Relaxed surfaces of Ni5Ga2Te2 (P-3m1)

Miller indices refer to the conventional cell with roughly a = 4.0 Å, c = 10.8 Å. A slab's termination, or an adsorbate's site, needn't be the most stable one. Unless it was free, the lattice is the bulk crystal's, which may come from another functional.

A (0001) slab (2 Ga, 5 Ni and 2 Te atoms), relaxed in r2SCAN:
9
Lattice="3.9474 0 0 -1.9737 3.4186 0 0 0 21.8889" pbc="T T F"
Te 0 2.279 7.145
Ni 0 0 8.354
Ni 0 2.279 9.61
Ga 1.974 1.14 9.77
Ni 0 0 10.944
Ga 0 2.279 12.119
Ni 1.974 1.14 12.279
Ni 0 0 13.535
Te 1.974 1.14 14.744
